Relaxed crystal structures

Na2Sn4O9 (P-3c1), relaxed in r2SCAN+rVV10:
{"group": "P-3c1", "cell": {"a": 5.407, "c": 14.462}, "sites": [["Na", "4c", 0, 0, 0.1486], ["Sn", "4d", "1/3", "2/3", 0.0248], ["Sn", "4d", "1/3", "2/3", 0.3125], ["O", "6f", 0.3383, 0, 0.25], ["O", "12g", 0.04, 0.3977, 0.9203]]}

Ca4Ta2O9 (P-3c1), relaxed in r2SCAN+rVV10:
{"group": "P-3c1", "cell": {"a": 5.61, "c": 14.664}, "sites": [["Ca", "4d", "1/3", "2/3", 0.0247], ["Ca", "4d", "1/3", "2/3", 0.305], ["Ta", "4c", 0, 0, 0.1461], ["O", "6f", 0.262, 0, 0.25], ["O", "12g", 0.0409, 0.3243, 0.9113]]}

Mg4Ta2O9 (P-3c1), relaxed in r2SCAN+rVV10:
{"group": "P-3c1", "cell": {"a": 5.144, "c": 13.985}, "sites": [["Mg", "4d", "1/3", "2/3", 0.0163], ["Mg", "4d", "1/3", "2/3", 0.3094], ["Ta", "4c", 0, 0, 0.1425], ["O", "6f", 0.2889, 0, 0.25], ["O", "12g", 0.0286, 0.3474, 0.9154]]}

Li2Zn2W2O9 (P-3c1), relaxed in r2SCAN+rVV10:
{"group": "P-3c1", "cell": {"a": 5.116, "c": 14.047}, "sites": [["Li", "4d", "1/3", "2/3", 0.0153], ["Zn", "4d", "1/3", "2/3", 0.304], ["W", "4c", 0, 0, 0.1392], ["O", "6f", 0.2825, 0, 0.25], ["O", "12g", 0.025, 0.3315, 0.9126]]}

In4Sb2S9 (P-3c1), relaxed in r2SCAN+rVV10:
{"group": "P-3c1", "cell": {"a": 6.673, "c": 18.049}, "sites": [["In", "4d", "1/3", "2/3", 0.0216], ["In", "4d", "1/3", "2/3", 0.3164], ["Sb", "4c", 0, 0, 0.1484], ["S", "6f", 0.3174, 0, 0.25], ["S", "12g", 0.0354, 0.3736, 0.9192]]}

Sc4In2O9 (P-3c1), relaxed in r2SCAN+rVV10:
{"group": "P-3c1", "cell": {"a": 5.372, "c": 14.36}, "sites": [["Sc", "4d", "1/3", "2/3", 0.0222], ["Sc", "4d", "1/3", "2/3", 0.3115], ["In", "4c", 0, 0, 0.1424], ["O", "6f", 0.3067, 0, 0.25], ["O", "12g", 0.034, 0.3766, 0.9177]]}

Li2Ti4O9 (P-3c1), relaxed in r2SCAN+rVV10:
{"group": "P-3c1", "cell": {"a": 5.005, "c": 13.764}, "sites": [["Li", "4c", 0, 0, 0.1456], ["Ti", "4d", "1/3", "2/3", 0.0255], ["Ti", "4d", "1/3", "2/3", 0.3122], ["O", "6f", 0.3382, 0, 0.25], ["O", "12g", 0.0254, 0.3819, 0.9184]]}

Sr4Ta2O9 (P-3c1), relaxed in r2SCAN+rVV10:
{"group": "P-3c1", "cell": {"a": 5.89, "c": 15.071}, "sites": [["Sr", "4d", "1/3", "2/3", 0.0288], ["Sr", "4d", "1/3", "2/3", 0.3006], ["Ta", "4c", 0, 0, 0.1483], ["O", "6f", 0.2481, 0, 0.25], ["O", "12g", 0.045, 0.3115, 0.9084]]}

In2Ga4O9 (P-3c1), relaxed in r2SCAN+rVV10:
{"group": "P-3c1", "cell": {"a": 5.148, "c": 13.789}, "sites": [["In", "4c", 0, 0, 0.1395], ["Ga", "4d", "1/3", "2/3", 0.0191], ["Ga", "4d", "1/3", "2/3", 0.3107], ["O", "6f", 0.6788, 0, 0.25], ["O", "12g", 0.0295, 0.3879, 0.4189]]}
